Relaxed structures from a DFT study of the reaction Sn-O-H* + HfCl4 → Sn-O-HfCl3* + HCl (next cycle's ligand exchange; following O-H* + SnCl4 → O-SnCl3* + HCl and then O-SnCl3* + H2O → O-SnCl2(OH)* + HCl and then O-SnCl2(OH)* + H2O → O-SnCl(OH)2* + HCl and then O-SnCl(OH)2* + H2O → O-Sn(OH)3* + HCl; the grafted Sn is bonded to one O and one OH of the surface) on α-cristobalite SiO2(101) with 4.9 single silanols per nm²

They can include metastable forms and reference structures, such as a clean host or a free molecule. Learned potentials proposed many of the starting structures, and made any amorphous part.

A slab (ClH17O66Si32Sn), relaxed in r2SCAN+rVV10 with the first 40 atoms held:
117
Lattice="12.8567 0 0 -2.0524 12.6918 0 0 0 25" pbc="T T F"
H 7.08 2.814 6
H 3.353 5.987 6
H -0.375 9.16 6
H 8.755 12.333 6
H 1.73 0.184 6.474
H 10.859 3.357 6.474
H 7.132 6.53 6.474
H 3.405 9.703 6.474
O 5.86 1.102 7.332
O 2.133 4.275 7.332
O 11.262 7.448 7.332
O 7.535 10.621 7.332
Si 6.589 2.542 7.355
Si 2.862 5.715 7.355
Si -0.866 8.888 7.355
Si 8.264 12.061 7.355
Si 2.254 0.295 7.843
O 9.267 0.518 7.774
Si 11.383 3.467 7.843
O 5.539 3.691 7.774
Si 7.656 6.64 7.843
O 1.812 6.864 7.774
Si 3.929 9.813 7.843
O 10.941 10.037 7.774
O 0 2.816 7.898
O 9.129 5.989 7.898
O 5.402 9.162 7.898
O 1.675 12.335 7.898
Si 5.232 0.017 8.345
O 2.383 1.84 8.29
Si 1.505 3.19 8.345
O 11.512 5.013 8.29
Si 10.634 6.363 8.345
O 7.785 8.186 8.29
Si 6.907 9.536 8.345
O 4.058 11.358 8.29
O 7.806 2.577 8.414
O 4.078 5.75 8.414
O 0.351 8.923 8.414
O 9.481 12.096 8.414
Si 1.646 8.065 8.848
Si 9.105 1.718 8.857
O 10.407 2.672 8.865
Si 5.378 4.896 8.856
O 6.683 5.845 8.863
O 2.953 9.017 8.866
Si 10.781 11.238 8.851
O -0.775 12.196 8.862
O 5.235 0.647 9.836
O 1.53 3.833 9.82
O 10.638 6.994 9.829
O 6.978 10.17 9.823
O 1.41 7.486 10.336
O 10.603 10.658 10.345
O 8.911 1.143 10.36
O 5.179 4.361 10.369
O 0.062 2.158 11.216
O 5.53 8.447 11.168
Si 4.573 0.39 11.284
Si 0.849 3.573 11.253
O 9.245 5.306 11.281
Si 9.997 6.744 11.287
Si 6.312 9.862 11.25
O 1.737 11.668 11.251
O -0.168 4.778 11.591
O 8.969 7.936 11.643
O 5.26 11.06 11.556
O 3.592 1.606 11.675
Si 9.392 1.323 11.899
Si 5.656 4.557 11.907
Si 1.92 7.668 11.858
Si 11.084 10.869 11.877
O 3.397 7.039 12.015
O 10.871 0.732 12.134
O 7.125 3.934 12.121
O -0.31 10.235 12.122
O -1.644 12.439 12.241
O 9.463 2.876 12.321
O 5.762 6.11 12.349
Si 4.916 7.486 12.328
O 2.064 9.228 12.257
O 5.763 0.354 12.394
Si 12.422 1.115 12.361
O 2.006 3.584 12.379
Si 8.67 4.283 12.407
O 11.178 6.78 12.39
O 7.428 9.887 12.413
Si 1.236 10.613 12.386
Si 5.036 12.188 12.678
O 8.357 0.472 12.831
Si 3.338 2.767 12.784
O 4.612 3.758 12.847
Si -0.379 5.893 12.751
O 0.907 6.875 12.836
Si 8.788 9.074 12.794
O 10.016 10.12 12.82
O 5.088 8.342 13.693
O -0.207 1.809 13.819
O 1.507 11.279 13.827
O 8.831 4.961 13.875
H 5.073 10.411 14.064
O 4.697 11.315 14.076
H 0.686 1.741 14.182
O 2.968 2.148 14.237
H 9.731 5.057 14.214
O -0.717 5.163 14.164
H -0.399 4.262 14.286
O 8.692 8.423 14.267
H 8.257 7.571 14.358
H 4.403 8.431 14.389
H 3.667 1.716 14.747
Sn 2.75 11.203 15.322
O 3.515 9.386 15.509
Cl 5.411 0.737 15.809
H 3.109 8.99 16.289
O 1.651 10.89 16.915
H 1.371 11.701 17.349

A slab (ClH17O66Si32Sn), relaxed in r2SCAN+rVV10 with the first 40 atoms held:
117
Lattice="12.8567 0 0 -2.0524 12.6918 0 0 0 25" pbc="T T F"
H 7.08 2.814 6
H 3.353 5.987 6
H -0.375 9.16 6
H 8.755 12.333 6
H 1.73 0.184 6.474
H 10.859 3.357 6.474
H 7.132 6.53 6.474
H 3.405 9.703 6.474
O 5.86 1.102 7.332
O 2.133 4.275 7.332
O 11.262 7.448 7.332
O 7.535 10.621 7.332
Si 6.589 2.542 7.355
Si 2.862 5.715 7.355
Si -0.866 8.888 7.355
Si 8.264 12.061 7.355
Si 2.254 0.295 7.843
O 9.267 0.518 7.774
Si 11.383 3.467 7.843
O 5.539 3.691 7.774
Si 7.656 6.64 7.843
O 1.812 6.864 7.774
Si 3.929 9.813 7.843
O 10.941 10.037 7.774
O 0 2.816 7.898
O 9.129 5.989 7.898
O 5.402 9.162 7.898
O 1.675 12.335 7.898
Si 5.232 0.017 8.345
O 2.383 1.84 8.29
Si 1.505 3.19 8.345
O 11.512 5.013 8.29
Si 10.634 6.363 8.345
O 7.785 8.186 8.29
Si 6.907 9.536 8.345
O 4.058 11.358 8.29
O 7.806 2.577 8.414
O 4.078 5.75 8.414
O 0.351 8.923 8.414
O 9.481 12.096 8.414
Si 1.647 8.065 8.848
Si 10.78 11.238 8.848
Si 9.103 1.718 8.851
O 10.409 2.67 8.866
Si 5.379 4.896 8.857
O 6.684 5.846 8.863
O 2.954 9.016 8.865
O -0.777 12.197 8.863
O 5.242 0.667 9.824
O 1.533 3.802 9.839
O 10.643 7 9.828
O 6.981 10.16 9.826
O 8.892 1.135 10.346
O 1.421 7.481 10.336
O 10.586 10.655 10.339
O 5.189 4.367 10.372
O 5.544 8.451 11.21
O 1.754 11.666 11.205
Si 4.59 0.386 11.272
O 0.087 2.171 11.313
Si 0.895 3.575 11.298
O 9.296 5.291 11.285
Si 10.018 6.741 11.291
Si 6.324 9.868 11.262
O -0.103 4.792 11.637
O 5.286 11.072 11.564
O 3.598 1.593 11.677
O 8.976 7.918 11.66
Si 9.397 1.304 11.874
Si 5.698 4.554 11.903
Si 1.947 7.684 11.851
Si 11.101 10.84 11.862
O 3.414 7.033 12.014
O 10.869 0.665 12.06
O 7.169 3.928 12.086
O -0.286 10.212 12.056
O 2.104 9.244 12.229
O 9.513 2.855 12.294
Si 1.251 10.618 12.349
O -1.643 12.408 12.254
O 5.781 0.351 12.371
Si 12.402 1.07 12.36
O 2.06 3.568 12.42
Si 8.713 4.26 12.398
O 5.786 6.104 12.359
O 11.206 6.791 12.386
Si 4.928 7.474 12.354
O 7.453 9.89 12.414
Si 5.051 12.197 12.693
O 8.373 0.485 12.835
Si 3.407 2.75 12.797
O 4.673 3.738 12.85
Si -0.345 5.929 12.769
Si 8.802 9.066 12.801
O 10.056 10.082 12.824
O 0.934 6.917 12.851
O 5.082 8.292 13.749
O -0.245 1.748 13.839
O 1.472 11.3 13.779
O 8.855 4.906 13.877
H 5.099 10.438 14.1
O 4.733 11.34 14.085
H 9.744 5.074 14.213
O -0.692 5.235 14.198
O 3.244 2.119 14.292
O 8.704 8.446 14.287
H -0.234 4.418 14.417
H 4.36 8.453 14.386
H 2.381 1.735 14.48
H 8.057 7.756 14.452
H 12.251 1.268 14.588
H 4.721 1.142 15.293
Sn 2.73 11.395 15.28
O 5.451 0.518 15.442
O 3.47 9.572 15.546
H 2.981 9.155 16.264
Cl 1.221 11.264 17.083

A slab (ClH17O66Si32Sn), relaxed in r2SCAN+rVV10 with the first 40 atoms held:
117
Lattice="12.8567 0 0 -2.0524 12.6918 0 0 0 25" pbc="T T F"
H 7.08 2.814 6
H 3.353 5.987 6
H -0.375 9.16 6
H 8.755 12.333 6
H 1.73 0.184 6.474
H 10.859 3.357 6.474
H 7.132 6.53 6.474
H 3.405 9.703 6.474
O 5.86 1.102 7.332
O 2.133 4.275 7.332
O 11.262 7.448 7.332
O 7.535 10.621 7.332
Si 6.589 2.542 7.355
Si 2.862 5.715 7.355
Si -0.866 8.888 7.355
Si 8.264 12.061 7.355
Si 2.254 0.294 7.843
O 9.266 0.518 7.774
Si 11.383 3.467 7.843
O 5.539 3.691 7.774
Si 7.656 6.64 7.843
O 1.812 6.864 7.774
Si 3.929 9.813 7.843
O 10.942 10.037 7.774
O 0 2.816 7.898
O 9.129 5.989 7.898
O 5.402 9.162 7.898
O 1.675 12.335 7.898
Si 5.232 0.017 8.345
O 2.383 1.84 8.29
Si 1.505 3.19 8.345
O 11.512 5.013 8.29
Si 10.634 6.363 8.345
O 7.785 8.186 8.29
Si 6.907 9.536 8.345
O 4.058 11.358 8.29
O 7.806 2.577 8.414
O 4.078 5.75 8.414
O 0.351 8.923 8.414
O 9.48 12.096 8.414
Si 9.108 1.72 8.849
Si 1.648 8.064 8.849
Si 10.78 11.238 8.849
O 10.408 2.676 8.865
Si 5.377 4.892 8.853
O 6.679 5.848 8.864
O 2.953 9.019 8.865
O -0.774 12.193 8.864
O 5.246 0.663 9.826
O 1.542 3.837 9.82
O 10.639 7.006 9.825
O 6.927 10.155 9.837
O 8.94 1.133 10.348
O 5.185 4.313 10.349
O 1.434 7.479 10.338
O 10.584 10.658 10.341
O 0.113 2.156 11.228
O 1.808 11.654 11.242
Si 4.588 0.405 11.274
Si 0.887 3.578 11.267
O 9.223 5.353 11.282
Si 10.004 6.772 11.289
O 5.502 8.49 11.298
Si 6.307 9.889 11.297
O -0.139 4.774 11.61
O 5.282 11.103 11.649
O 3.573 1.589 11.665
O 8.994 7.978 11.652
Si 9.463 1.363 11.865
Si 5.692 4.503 11.876
Si 1.953 7.652 11.86
Si -1.739 10.859 11.857
O 3.421 7.01 12.036
O -0.272 10.209 12.031
O 10.922 0.734 12.117
O 7.162 3.868 12.076
O 9.561 2.923 12.237
O -1.594 12.425 12.225
O 5.816 6.063 12.272
O 2.108 9.214 12.255
Si 1.263 10.591 12.347
O 5.787 0.433 12.378
Si 12.476 1.103 12.363
O 2.047 3.594 12.39
Si 8.692 4.282 12.38
O 11.193 6.783 12.383
Si 4.945 7.416 12.39
O 7.466 9.939 12.418
Si 5.076 12.304 12.69
O 8.403 0.577 12.823
Si 3.362 2.745 12.796
O 4.66 3.711 12.836
Si -0.364 5.901 12.756
O 0.922 6.883 12.838
Si 8.815 9.111 12.804
O 10.077 10.115 12.837
O -0.162 1.771 13.831
O 1.457 11.255 13.797
O 8.808 4.893 13.874
O 5.167 8.004 13.878
H 0.732 1.712 14.197
O 3.015 2.115 14.241
H 9.691 5.085 14.213
O -0.711 5.196 14.178
O 4.733 11.658 14.194
H -0.358 4.315 14.34
O 8.685 8.484 14.285
H 4.518 8.554 14.354
H 7.946 7.891 14.454
H 5.295 10.934 14.505
H 3.689 1.612 14.74
H 5.808 0.889 15.303
Sn 2.644 11.351 15.324
O 3.721 9.695 15.516
O 4.935 0.593 15.582
H 3.366 9.181 16.252
Cl 1.264 10.958 17.153

A slab (ClH17O66Si32Sn), relaxed in r2SCAN+rVV10 with the first 40 atoms held:
117
Lattice="12.8567 0 0 -2.0524 12.6918 0 0 0 25" pbc="T T F"
H 7.08 2.814 6
H 3.353 5.987 6
H -0.375 9.16 6
H 8.755 12.333 6
H 1.73 0.184 6.474
H 10.859 3.357 6.474
H 7.132 6.53 6.474
H 3.405 9.703 6.474
O 5.86 1.102 7.332
O 2.133 4.275 7.332
O 11.262 7.448 7.332
O 7.535 10.621 7.332
Si 6.589 2.542 7.355
Si 2.862 5.715 7.355
Si -0.866 8.888 7.355
Si 8.264 12.061 7.355
Si 2.254 0.295 7.843
O 9.267 0.518 7.774
Si 11.383 3.467 7.843
O 5.539 3.691 7.774
Si 7.656 6.64 7.843
O 1.812 6.864 7.774
Si 3.929 9.813 7.843
O 10.941 10.037 7.774
O 0 2.816 7.898
O 9.129 5.989 7.898
O 5.402 9.162 7.898
O 1.675 12.335 7.898
Si 5.232 0.017 8.345
O 2.383 1.84 8.29
Si 1.505 3.19 8.345
O 11.512 5.013 8.29
Si 10.634 6.363 8.345
O 7.785 8.186 8.29
Si 6.907 9.536 8.345
O 4.058 11.358 8.29
O 7.806 2.577 8.414
O 4.078 5.75 8.414
O 0.351 8.923 8.414
O 9.481 12.096 8.414
Si 1.648 8.064 8.849
Si 10.781 11.238 8.85
Si 9.107 1.72 8.851
O 10.407 2.676 8.864
Si 5.377 4.892 8.851
O 6.68 5.848 8.863
O 2.952 9.02 8.864
O -0.774 12.194 8.863
O 5.248 0.655 9.829
O 1.539 3.83 9.824
O 10.636 7.005 9.826
O 6.93 10.165 9.832
O 5.183 4.312 10.343
O 1.439 7.478 10.338
O 10.592 10.657 10.342
O 8.932 1.138 10.352
O 0.085 2.169 11.234
Si 4.572 0.417 11.271
Si 0.874 3.584 11.269
O 9.218 5.356 11.286
Si 9.997 6.776 11.29
O 5.48 8.509 11.272
Si 6.292 9.905 11.285
O 1.765 11.68 11.254
O 3.577 1.626 11.635
O -0.142 4.791 11.603
O 8.987 7.985 11.647
O 5.272 11.125 11.628
Si 9.44 1.365 11.875
Si 5.687 4.521 11.869
Si 1.948 7.665 11.861
Si -1.753 10.867 11.865
O 10.9 0.736 12.129
O 7.151 3.879 12.076
O 3.415 7.027 12.057
O -0.289 10.22 12.072
O 9.543 2.925 12.247
O 5.819 6.085 12.242
O 2.099 9.232 12.24
O -1.611 12.436 12.224
O 5.756 0.427 12.39
Si 12.453 1.111 12.366
O 2.025 3.591 12.404
Si 8.68 4.288 12.385
O 11.184 6.79 12.386
Si 4.946 7.435 12.374
O 7.443 9.94 12.415
Si 1.25 10.603 12.361
Si 5.051 12.308 12.691
O 8.378 0.578 12.83
Si 3.362 2.763 12.783
O 4.638 3.755 12.829
Si -0.369 5.912 12.753
O 0.912 6.903 12.839
Si 8.795 9.117 12.799
O 10.052 10.128 12.836
O -0.179 1.775 13.837
O 1.473 11.249 13.819
O 8.794 4.905 13.877
O 5.197 8.041 13.851
H 0.715 1.705 14.198
O 3.054 2.098 14.223
H 9.675 5.102 14.217
O -0.701 5.198 14.174
O 4.705 11.581 14.163
H -0.365 4.307 14.316
O 8.663 8.485 14.278
H 7.911 7.91 14.445
H 4.519 8.515 14.369
H 5.246 10.814 14.401
H 3.758 1.572 14.654
Sn 2.72 11.337 15.295
O 5.01 0.59 15.517
O 3.689 9.614 15.483
H 3.326 9.136 16.238
H 4.824 0.825 16.435
Cl 1.475 11.014 17.264

A slab (H18O67Si32Sn), relaxed in r2SCAN+rVV10 with the first 40 atoms held:
118
Lattice="12.8567 0 0 -2.0524 12.6918 0 0 0 25" pbc="T T F"
H 7.08 2.814 6
H 3.353 5.987 6
H -0.375 9.16 6
H 8.755 12.333 6
H 1.73 0.184 6.474
H 10.859 3.357 6.474
H 7.132 6.53 6.474
H 3.405 9.703 6.474
O 5.86 1.102 7.332
O 2.133 4.275 7.332
O 11.262 7.448 7.332
O 7.535 10.621 7.332
Si 6.589 2.542 7.355
Si 2.862 5.715 7.355
Si -0.866 8.888 7.355
Si 8.264 12.061 7.355
Si 2.254 0.295 7.843
O 9.267 0.518 7.774
Si 11.383 3.467 7.843
O 5.539 3.691 7.774
Si 7.656 6.64 7.843
O 1.812 6.864 7.774
Si 3.929 9.813 7.843
O 10.941 10.037 7.774
O 0 2.816 7.898
O 9.129 5.989 7.898
O 5.402 9.162 7.898
O 1.675 12.335 7.898
Si 5.232 0.017 8.345
O 2.383 1.84 8.29
Si 1.505 3.19 8.345
O 11.512 5.013 8.29
Si 10.634 6.363 8.345
O 7.785 8.186 8.29
Si 6.907 9.536 8.345
O 4.058 11.358 8.29
O 7.806 2.577 8.414
O 4.078 5.75 8.414
O 0.351 8.923 8.414
O 9.481 12.096 8.414
Si 9.108 1.721 8.848
Si 1.649 8.064 8.85
Si 10.78 11.238 8.85
O 10.407 2.677 8.864
Si 5.377 4.892 8.853
O 6.679 5.847 8.863
O 2.952 9.02 8.864
O -0.774 12.193 8.863
O 5.244 0.658 9.829
O 1.541 3.841 9.817
O 10.637 7.004 9.827
O 6.925 10.162 9.834
O 8.944 1.132 10.347
O 5.183 4.309 10.346
O 1.443 7.476 10.338
O 10.583 10.658 10.342
O 0.112 2.164 11.226
Si 4.585 0.413 11.278
Si 0.883 3.588 11.262
O 9.212 5.365 11.289
Si 10.001 6.779 11.292
O 5.497 8.498 11.29
Si 6.3 9.898 11.292
O 1.795 11.668 11.265
O -0.145 4.784 11.602
O 5.276 11.112 11.646
O 3.577 1.607 11.66
O 8.998 7.992 11.651
Si 9.464 1.37 11.864
Si 5.69 4.506 11.872
Si 1.956 7.659 11.862
Si -1.742 10.863 11.858
O -0.278 10.211 12.039
O 10.923 0.744 12.126
O 7.157 3.865 12.073
O 3.423 7.02 12.053
O 9.56 2.932 12.228
O 2.106 9.223 12.244
O -1.595 12.43 12.22
O 5.82 6.069 12.254
O 5.785 0.442 12.382
Si 12.478 1.11 12.362
O 2.042 3.609 12.386
Si 8.684 4.285 12.38
O 11.188 6.785 12.388
Si 4.952 7.422 12.387
O 7.459 9.951 12.413
Si 1.255 10.595 12.364
Si 5.076 12.314 12.688
O 8.403 0.586 12.822
Si 3.357 2.759 12.792
O 4.654 3.727 12.839
Si -0.365 5.906 12.753
O 0.918 6.891 12.836
Si 8.806 9.124 12.803
O 10.07 10.126 12.842
O -0.147 1.777 13.83
O 1.442 11.233 13.824
O 8.794 4.882 13.881
O 5.199 8.014 13.869
H 0.759 1.739 14.171
O 3.003 2.124 14.233
H 9.671 5.103 14.216
O -0.698 5.191 14.173
O 4.747 11.66 14.195
H -0.361 4.3 14.315
O 8.655 8.495 14.282
H 4.54 8.542 14.363
H 7.862 7.981 14.459
H 5.284 10.905 14.474
H 3.677 1.598 14.714
H 5.762 0.961 15.3
Sn 2.687 11.347 15.311
O 3.71 9.648 15.449
O 4.896 0.615 15.537
H 3.387 9.172 16.224
O 1.716 10.961 16.963
H 1.378 11.755 17.388

A slab (H18O67Si32Sn), relaxed in r2SCAN+rVV10 with the first 40 atoms held:
118
Lattice="12.8567 0 0 -2.0524 12.6918 0 0 0 25" pbc="T T F"
H 7.08 2.814 6
H 3.353 5.987 6
H -0.375 9.16 6
H 8.755 12.333 6
H 1.73 0.184 6.474
H 10.859 3.357 6.474
H 7.132 6.53 6.474
H 3.405 9.703 6.474
O 5.86 1.102 7.332
O 2.133 4.275 7.332
O 11.262 7.448 7.332
O 7.535 10.621 7.332
Si 6.589 2.542 7.355
Si 2.862 5.715 7.355
Si -0.866 8.888 7.355
Si 8.264 12.061 7.355
Si 2.254 0.295 7.843
O 9.267 0.518 7.774
Si 11.383 3.467 7.843
O 5.539 3.691 7.774
Si 7.656 6.64 7.843
O 1.812 6.864 7.774
Si 3.929 9.813 7.843
O 10.941 10.037 7.774
O 0 2.816 7.898
O 9.129 5.989 7.898
O 5.402 9.162 7.898
O 1.675 12.335 7.898
Si 5.232 0.017 8.345
O 2.383 1.84 8.29
Si 1.505 3.19 8.345
O 11.512 5.013 8.29
Si 10.634 6.363 8.345
O 7.785 8.186 8.29
Si 6.907 9.536 8.345
O 4.058 11.358 8.29
O 7.806 2.577 8.414
O 4.078 5.75 8.414
O 0.351 8.923 8.414
O 9.481 12.096 8.414
Si 1.648 8.064 8.849
Si 10.78 11.238 8.848
Si 9.107 1.72 8.852
O 10.407 2.676 8.864
Si 5.377 4.893 8.853
O 6.68 5.847 8.863
O 2.952 9.019 8.865
O -0.774 12.194 8.863
O 5.243 0.654 9.83
O 1.538 3.834 9.821
O 10.639 7.003 9.826
O 6.941 10.162 9.832
O 1.43 7.48 10.338
O 10.584 10.655 10.338
O 8.936 1.14 10.355
O 5.183 4.323 10.351
O 0.088 2.164 11.227
O 5.499 8.484 11.249
Si 4.576 0.405 11.276
Si 0.873 3.581 11.264
O 9.225 5.342 11.278
Si 9.999 6.765 11.286
Si 6.301 9.886 11.282
O 1.762 11.671 11.251
O -0.148 4.784 11.601
O 8.984 7.969 11.644
O 5.276 11.1 11.623
O 3.583 1.613 11.652
Si 9.436 1.356 11.882
Si 5.677 4.525 11.881
Si 1.941 7.665 11.861
Si -1.758 10.864 11.859
O 3.41 7.027 12.044
O 10.902 0.741 12.142
O 7.145 3.891 12.089
O -0.297 10.212 12.06
O 2.088 9.23 12.247
O -1.613 12.432 12.219
O 9.528 2.915 12.267
O 5.803 6.085 12.277
O 5.765 0.4 12.387
Si 12.458 1.111 12.365
O 2.026 3.592 12.394
Si 8.678 4.288 12.387
O 11.181 6.784 12.387
Si 4.936 7.444 12.37
O 7.445 9.918 12.42
Si 1.238 10.602 12.362
Si 5.056 12.277 12.694
O 8.38 0.554 12.831
Si 3.355 2.758 12.789
O 4.634 3.746 12.837
Si -0.371 5.906 12.752
O 0.91 6.894 12.839
Si 8.802 9.101 12.797
O 10.046 10.128 12.831
O -0.156 1.776 13.833
O 5.164 8.109 13.823
O 1.442 11.253 13.818
O 8.809 4.927 13.872
H 0.754 1.74 14.161
O 3.02 2.109 14.229
H 9.701 5.094 14.202
O -0.711 5.189 14.171
O 4.727 11.528 14.16
H -0.371 4.299 14.312
O 8.699 8.461 14.275
H 5.218 10.71 14.333
H 8.062 7.755 14.412
H 4.46 8.505 14.375
H 3.716 1.576 14.671
Sn 2.719 11.326 15.279
O 4.97 0.604 15.393
O 3.624 9.568 15.464
H 3.234 9.117 16.222
H 5.199 0.893 16.282
O 1.824 11.01 17.003
H 1.131 11.647 17.198

A slab (H18O67Si32Sn), relaxed in r2SCAN+rVV10 with the first 40 atoms held:
118
Lattice="12.8567 0 0 -2.0524 12.6918 0 0 0 25" pbc="T T F"
H 7.08 2.814 6
H 3.353 5.987 6
H -0.375 9.16 6
H 8.755 12.333 6
H 1.73 0.184 6.474
H 10.859 3.357 6.474
H 7.132 6.53 6.474
H 3.405 9.703 6.474
O 5.86 1.102 7.332
O 2.133 4.275 7.332
O 11.262 7.448 7.332
O 7.535 10.621 7.332
Si 6.589 2.542 7.355
Si 2.862 5.715 7.355
Si -0.866 8.888 7.355
Si 8.264 12.061 7.355
Si 2.254 0.295 7.843
O 9.267 0.518 7.774
Si 11.383 3.467 7.843
O 5.539 3.691 7.774
Si 7.656 6.64 7.843
O 1.812 6.864 7.774
Si 3.929 9.813 7.843
O 10.941 10.037 7.774
O 0 2.816 7.898
O 9.129 5.989 7.898
O 5.402 9.162 7.898
O 1.675 12.335 7.898
Si 5.232 0.017 8.345
O 2.383 1.84 8.29
Si 1.505 3.19 8.345
O 11.512 5.013 8.29
Si 10.634 6.363 8.345
O 7.785 8.186 8.29
Si 6.907 9.536 8.345
O 4.058 11.358 8.29
O 7.806 2.577 8.414
O 4.078 5.75 8.414
O 0.351 8.923 8.414
O 9.481 12.096 8.414
Si 1.649 8.065 8.85
Si 9.108 1.72 8.852
O 10.407 2.677 8.863
Si 5.379 4.893 8.851
O 6.679 5.851 8.863
O 2.953 9.019 8.865
Si 10.779 11.236 8.853
O -0.775 12.192 8.864
O 5.23 0.647 9.83
O 1.529 3.832 9.823
O 10.66 7.013 9.819
O 6.917 10.177 9.828
O 5.201 4.318 10.349
O 1.445 7.478 10.34
O 10.575 10.653 10.344
O 8.937 1.147 10.355
O 0.1 2.156 11.246
O 9.196 5.354 11.225
Si 4.559 0.433 11.281
Si 0.869 3.583 11.27
Si 9.987 6.767 11.258
O 5.452 8.544 11.266
Si 6.261 9.946 11.278
O 1.74 11.702 11.299
O 3.569 1.657 11.619
O -0.165 4.783 11.596
O 8.968 7.973 11.594
O 5.26 11.167 11.633
Si 9.434 1.378 11.881
Si 5.679 4.536 11.882
Si 1.927 7.684 11.871
Si 11.079 10.846 11.874
O 10.894 0.758 12.149
O 7.15 3.927 12.135
O 3.399 7.057 12.093
O -0.313 10.208 12.077
O 9.54 2.944 12.248
O 5.804 6.11 12.24
O 2.071 9.246 12.246
O -1.648 12.411 12.247
O 5.752 0.472 12.383
Si 12.453 1.108 12.383
O 2.021 3.622 12.401
Si 8.695 4.314 12.369
O 11.144 6.776 12.388
Si 4.933 7.459 12.357
O 7.423 9.956 12.404
Si 1.22 10.618 12.4
Si -0.392 5.908 12.74
Si 5.032 12.341 12.719
O 8.371 0.606 12.835
Si 3.35 2.776 12.785
O 4.625 3.776 12.835
O 0.881 6.902 12.826
Si 8.748 9.088 12.75
O 10.021 10.079 12.833
O -0.159 1.773 13.848
O 8.926 5 13.83
O 5.094 8.114 13.849
O 1.416 11.226 13.865
H 0.742 1.708 14.196
O 3.025 2.102 14.21
H 9.83 4.948 14.172
O -0.749 5.195 14.161
H 5.98 8.073 14.234
O 8.396 8.363 14.165
O 4.682 11.654 14.184
H 8.777 7.494 14.327
H -0.324 4.353 14.357
H 5.254 10.953 14.519
H 3.711 1.547 14.656
H 3.885 9.19 15.008
Sn 2.6 11.34 15.416
O 4.874 0.618 15.513
O 3.608 9.705 15.782
H 4.67 0.871 16.422
O 1.533 11.315 17.06
H 1.584 10.456 17.491

A slab (H18O67Si32Sn), relaxed in r2SCAN+rVV10 with the first 40 atoms held:
118
Lattice="12.8567 0 0 -2.0524 12.6918 0 0 0 25" pbc="T T F"
H 7.08 2.814 6
H 3.353 5.987 6
H -0.375 9.16 6
H 8.755 12.333 6
H 1.73 0.184 6.474
H 10.859 3.357 6.474
H 7.132 6.53 6.474
H 3.405 9.703 6.474
O 5.86 1.102 7.332
O 2.133 4.275 7.332
O 11.262 7.448 7.332
O 7.535 10.621 7.332
Si 6.589 2.542 7.355
Si 2.862 5.715 7.355
Si -0.866 8.888 7.355
Si 8.264 12.061 7.355
Si 2.254 0.294 7.843
O 9.266 0.518 7.774
Si 11.383 3.467 7.843
O 5.539 3.691 7.774
Si 7.656 6.64 7.843
O 1.812 6.864 7.774
Si 3.929 9.813 7.843
O 10.942 10.037 7.774
O 0 2.816 7.898
O 9.129 5.989 7.898
O 5.402 9.162 7.898
O 1.675 12.335 7.898
Si 5.232 0.017 8.345
O 2.383 1.84 8.29
Si 1.505 3.19 8.345
O 11.512 5.013 8.29
Si 10.634 6.363 8.345
O 7.785 8.186 8.29
Si 6.907 9.536 8.345
O 4.058 11.358 8.29
O 7.806 2.577 8.414
O 4.078 5.75 8.414
O 0.351 8.923 8.414
O 9.48 12.096 8.414
Si 9.109 1.721 8.849
Si 10.78 11.237 8.849
O 10.407 2.677 8.865
Si 5.376 4.892 8.854
O 6.679 5.847 8.863
Si 1.648 8.063 8.85
O 2.952 9.019 8.864
O -0.774 12.193 8.864
O 5.246 0.66 9.829
O 1.539 3.84 9.818
O 10.637 7.006 9.825
O 6.926 10.16 9.835
O 8.946 1.134 10.349
O 5.185 4.31 10.348
O 1.438 7.478 10.339
O 10.581 10.656 10.34
O 0.11 2.165 11.23
Si 4.585 0.411 11.277
Si 0.883 3.588 11.264
O 9.216 5.362 11.284
Si 10.001 6.779 11.289
O 5.498 8.496 11.292
Si 6.303 9.895 11.294
O 1.796 11.665 11.256
O -0.144 4.784 11.606
O 8.993 7.988 11.648
O 5.28 11.11 11.649
O 3.577 1.604 11.66
Si 9.464 1.369 11.866
Si 5.691 4.507 11.875
Si 1.954 7.659 11.862
Si -1.742 10.861 11.855
O 3.422 7.018 12.046
O -0.278 10.208 12.032
O 10.923 0.743 12.131
O 7.159 3.869 12.077
O 9.561 2.931 12.232
O 2.106 9.223 12.247
O -1.594 12.428 12.215
O 5.818 6.068 12.259
O 5.784 0.436 12.383
Si 12.48 1.108 12.365
O 2.044 3.607 12.387
Si 8.688 4.287 12.38
O 11.188 6.789 12.385
Si 4.949 7.422 12.388
O 7.461 9.946 12.417
Si 1.255 10.595 12.358
Si 5.076 12.311 12.69
O 8.401 0.586 12.824
Si 3.358 2.757 12.792
O 4.656 3.723 12.84
Si -0.366 5.91 12.753
O 0.919 6.892 12.838
Si 8.81 9.119 12.803
O 10.072 10.124 12.839
O -0.14 1.766 13.835
O 1.439 11.242 13.815
O 8.805 4.892 13.877
O 5.185 8.013 13.871
H 0.768 1.733 14.169
O 3.003 2.121 14.233
H 9.687 5.097 14.21
O -0.709 5.2 14.174
O 4.746 11.658 14.197
H -0.347 4.323 14.337
O 8.673 8.487 14.281
H 7.917 7.917 14.448
H 4.526 8.543 14.362
H 5.288 10.906 14.477
H 3.676 1.595 14.715
H 5.758 0.956 15.303
Sn 2.677 11.345 15.308
O 3.695 9.644 15.448
O 4.891 0.611 15.539
H 3.355 9.165 16.213
O 1.695 10.95 16.951
H 1.322 11.734 17.365
